Relaxed structures: Pt3Sn(111) on LiF(001) (rock salt structure)

The metal film is strained to fit the substrate, and the learned potential PET-MAD placed it. DFT then relaxed the substrate's upper half and the film's two nearest planes, with the rest of the film rigid.

The interface (50 F, 50 Li, 36 Pt and 12 Sn atoms), relaxed in r2SCAN+rVV10:
148
Lattice="-5.619 0 0 -2.8095 -14.0475 0 0 0 29.3294" pbc="T T F"
F -7.024 -12.641 5.5
F -4.215 -12.641 5.5
F -7.024 -9.831 5.5
F -4.215 -9.831 5.5
F -4.215 -7.022 5.5
F -1.405 -7.022 5.5
F -4.215 -4.212 5.5
F -1.405 -4.212 5.5
F -4.215 -1.403 5.5
F -1.405 -1.403 5.5
Li -5.619 -14.045 5.559
Li -2.809 -14.045 5.559
Li -5.619 -11.235 5.559
Li -2.809 -11.235 5.559
Li -5.619 -8.426 5.559
Li -2.809 -8.426 5.559
Li -5.619 -5.616 5.559
Li -2.809 -5.616 5.559
Li -5.619 -2.807 5.559
Li -2.809 -2.807 5.559
F -5.619 -14.046 7.512
F -2.809 -14.046 7.512
Li -7.023 -12.641 7.5
Li -4.214 -12.641 7.5
F -5.619 -11.236 7.512
F -2.809 -11.236 7.512
Li -7.023 -9.831 7.5
Li -4.214 -9.831 7.5
F -5.619 -8.427 7.512
F -2.809 -8.427 7.512
Li -4.214 -7.022 7.5
Li -1.404 -7.022 7.5
F -5.619 -5.617 7.512
F -2.809 -5.617 7.512
Li -4.214 -4.212 7.5
Li -1.404 -4.212 7.5
F -5.619 -2.808 7.512
F -2.809 -2.808 7.512
Li -4.214 -1.403 7.5
Li -1.404 -1.403 7.5
F -7.024 -12.643 9.497
F -4.214 -12.643 9.497
Li -5.619 -11.238 9.497
Li -2.809 -11.238 9.497
F -7.024 -9.833 9.497
F -4.214 -9.833 9.497
Li -5.619 -8.428 9.497
Li -2.809 -8.428 9.497
F -4.214 -7.024 9.497
F -1.405 -7.024 9.497
Li -5.619 -5.619 9.497
Li -2.809 -5.619 9.497
F -4.214 -4.214 9.497
F -1.405 -4.214 9.497
Li -5.619 -2.809 9.497
Li -2.809 -2.809 9.497
F -4.214 -1.405 9.497
F -1.405 -1.405 9.497
Li -2.809 0 9.497
Li 0 0 9.497
Li -7.023 -7.028 11.436
Li -4.214 -1.404 11.44
Li -7.024 -12.652 11.491
Li -4.213 -12.642 11.5
F -5.618 -11.236 11.473
F -2.809 -11.236 11.475
Li -7.023 -9.821 11.505
Li -4.213 -9.834 11.503
F -5.634 -8.408 11.516
F -2.793 -8.408 11.516
Li -4.214 -7.035 11.508
F -5.631 -5.635 11.491
F -2.796 -5.634 11.49
Li -4.213 -4.208 11.492
Li -1.404 -4.217 11.483
F -5.604 -2.794 11.497
F -2.823 -2.794 11.499
Li -1.404 -1.395 11.514
F -5.607 -0.022 11.51
F -2.821 -0.022 11.51
F -7.021 -12.658 13.425
Li -5.656 -11.242 13.427
Li -2.77 -11.243 13.439
F -1.401 -4.232 13.416
Li -5.589 -14.004 13.543
Li -2.836 -14.003 13.543
F -4.214 -12.618 13.497
F -4.212 -9.867 13.485
F -7.021 -9.816 13.477
F -4.213 -7.013 13.46
Li -5.568 -5.578 13.465
Li -2.856 -5.574 13.462
F -4.212 -4.206 13.453
Li -5.676 -2.858 13.484
Li -2.749 -2.854 13.487
F -1.404 -1.399 13.479
Li -5.573 -8.466 13.566
Li -2.85 -8.466 13.56
F -1.409 -6.949 13.839
F -4.217 -1.482 13.828
Sn -1.436 -6.598 16.264
Sn -4.244 -1.867 16.257
Sn -4.26 -11.256 16.498
Pt -2.856 -13.675 16.737
Pt -5.675 -13.545 16.739
Pt -7.164 -11.267 16.744
Pt -5.672 -8.968 16.747
Pt -4.366 -6.575 16.717
Pt -2.818 -4.331 16.69
Pt -5.617 -4.138 16.696
Pt -1.556 -1.904 16.704
Pt -2.854 -8.837 16.752
Sn -7.111 -12.869 19.012
Sn -4.304 -8.159 19.006
Sn -1.489 -3.494 18.959
Pt -4.26 -12.859 19.102
Pt -5.708 -10.547 19.105
Pt -2.908 -10.486 19.105
Pt -7.073 -8.165 19.112
Pt -2.893 -5.856 19.092
Pt -5.72 -5.799 19.082
Pt -4.256 -3.489 19.085
Pt -5.702 -1.191 19.099
Pt -2.901 -1.135 19.099
Pt -5.69 -12.101 21.459
Pt -2.881 -12.101 21.459
Sn -7.095 -9.76 21.459
Pt -4.285 -9.76 21.459
Pt -5.69 -7.419 21.459
Pt -2.881 -7.419 21.459
Sn -4.285 -5.077 21.459
Pt -1.476 -5.077 21.459
Pt -5.69 -2.736 21.459
Pt -2.881 -2.736 21.459
Pt -4.285 -0.395 21.459
Sn -1.476 -0.395 21.459
Pt -5.69 -13.662 23.774
Pt -2.88 -13.662 23.774
Pt -7.095 -11.321 23.774
Sn -4.285 -11.321 23.774
Pt -5.69 -8.979 23.774
Pt -2.881 -8.979 23.774
Pt -4.285 -6.638 23.774
Sn -1.476 -6.638 23.774
Pt -5.69 -4.297 23.774
Pt -2.881 -4.297 23.774
Sn -4.285 -1.956 23.774
Pt -1.476 -1.956 23.774

The substrate's slab alone (50 F and 50 Li atoms), relaxed in r2SCAN+rVV10:
100
Lattice="-5.619 0 0 -2.8095 -14.0475 0 0 0 29.3294" pbc="T T F"
F -7.024 -12.641 5.5
F -4.215 -12.641 5.5
F -7.024 -9.831 5.5
F -4.215 -9.831 5.5
F -4.215 -7.022 5.5
F -1.405 -7.022 5.5
F -4.215 -4.212 5.5
F -1.405 -4.212 5.5
F -4.215 -1.403 5.5
F -1.405 -1.403 5.5
Li -5.619 -14.045 5.559
Li -2.809 -14.045 5.559
Li -5.619 -11.235 5.559
Li -2.809 -11.235 5.559
Li -5.619 -8.426 5.559
Li -2.809 -8.426 5.559
Li -5.619 -5.616 5.559
Li -2.809 -5.616 5.559
Li -5.619 -2.807 5.559
Li -2.809 -2.807 5.559
F -5.619 -14.046 7.512
F -2.809 -14.046 7.512
Li -7.023 -12.641 7.5
Li -4.214 -12.641 7.5
F -5.619 -11.236 7.512
F -2.809 -11.236 7.512
Li -7.023 -9.831 7.5
Li -4.214 -9.831 7.5
F -5.619 -8.427 7.512
F -2.809 -8.427 7.512
Li -4.214 -7.022 7.5
Li -1.404 -7.022 7.5
F -5.619 -5.617 7.512
F -2.809 -5.617 7.512
Li -4.214 -4.212 7.5
Li -1.404 -4.212 7.5
F -5.619 -2.808 7.512
F -2.809 -2.808 7.512
Li -4.214 -1.403 7.5
Li -1.404 -1.403 7.5
F -7.024 -12.643 9.497
F -4.214 -12.643 9.497
Li -5.619 -11.238 9.497
Li -2.809 -11.238 9.497
F -7.024 -9.833 9.497
F -4.214 -9.833 9.497
Li -5.619 -8.428 9.497
Li -2.809 -8.428 9.497
F -4.214 -7.024 9.497
F -1.405 -7.024 9.497
Li -5.619 -5.619 9.497
Li -2.809 -5.619 9.497
F -4.214 -4.214 9.497
F -1.405 -4.214 9.497
Li -5.619 -2.809 9.497
Li -2.809 -2.809 9.497
F -4.214 -1.405 9.497
F -1.405 -1.405 9.497
Li -2.809 0 9.497
Li 0 0 9.497
Li -7.027 -12.646 11.489
Li -4.217 -12.646 11.489
F -5.622 -11.241 11.477
F -2.812 -11.241 11.477
Li -7.027 -9.836 11.489
Li -4.217 -9.836 11.489
F -5.622 -8.431 11.477
F -2.812 -8.431 11.477
Li -4.217 -7.027 11.489
Li -1.408 -7.027 11.489
F -5.622 -5.622 11.477
F -2.812 -5.622 11.477
Li -4.217 -4.217 11.489
Li -1.408 -4.217 11.489
F -5.622 -2.812 11.477
F -2.812 -2.812 11.477
Li -4.217 -1.408 11.489
Li -1.407 -1.408 11.489
F -2.812 -0.003 11.477
F -0.003 -0.003 11.477
Li -5.623 -11.24 13.426
Li -2.814 -11.24 13.426
Li -5.623 -8.43 13.426
Li -2.814 -8.43 13.426
Li -5.623 -5.621 13.426
Li -2.814 -5.621 13.426
Li -5.623 -2.811 13.426
Li -2.814 -2.811 13.426
Li -2.814 -0.002 13.426
Li -0.004 -0.002 13.426
F -7.026 -12.649 13.485
F -4.216 -12.649 13.485
F -7.026 -9.84 13.485
F -4.216 -9.84 13.485
F -4.216 -7.03 13.485
F -1.407 -7.03 13.485
F -4.216 -4.221 13.485
F -1.407 -4.221 13.485
F -4.216 -1.411 13.485
F -1.407 -1.411 13.485

The strained film alone (36 Pt and 12 Sn atoms), relaxed in r2SCAN+rVV10:
48
Lattice="-5.619 0 0 -2.8095 -14.0475 0 0 0 29.3294" pbc="T T F"
Sn -4.328 -11.209 15.323
Sn -1.519 -6.527 15.323
Sn -4.328 -1.844 15.323
Pt -2.922 -13.552 15.652
Pt -5.734 -13.547 15.652
Pt -7.142 -11.215 15.661
Pt -5.732 -8.869 15.652
Pt -2.925 -8.864 15.652
Pt -4.332 -6.532 15.661
Pt -5.734 -4.182 15.652
Pt -2.922 -4.187 15.652
Pt -1.523 -1.85 15.661
Sn -7.137 -12.796 17.928
Sn -4.328 -8.114 17.928
Sn -1.518 -3.431 17.928
Pt -4.325 -12.789 17.996
Pt -5.725 -10.458 18.005
Pt -2.93 -10.454 18.007
Pt -7.134 -8.106 17.996
Pt -5.74 -5.771 18.007
Pt -2.915 -5.775 18.005
Pt -4.325 -3.424 17.996
Pt -5.725 -1.093 18.005
Pt -2.93 -1.089 18.007
Pt -5.729 -12.042 20.367
Pt -2.92 -12.042 20.367
Sn -7.134 -9.7 20.367
Pt -4.325 -9.7 20.367
Pt -5.729 -7.359 20.367
Pt -2.92 -7.359 20.367
Sn -4.325 -5.018 20.367
Pt -1.515 -5.018 20.367
Pt -5.729 -2.677 20.367
Pt -2.92 -2.677 20.367
Pt -4.325 -0.335 20.367
Sn -1.515 -0.335 20.367
Pt -5.729 -13.602 22.682
Pt -2.92 -13.602 22.682
Pt -7.134 -11.261 22.682
Sn -4.325 -11.261 22.682
Pt -5.729 -8.92 22.682
Pt -2.92 -8.92 22.682
Pt -4.325 -6.579 22.682
Sn -1.515 -6.579 22.682
Pt -5.729 -4.237 22.682
Pt -2.92 -4.237 22.682
Sn -4.325 -1.896 22.682
Pt -1.515 -1.896 22.682
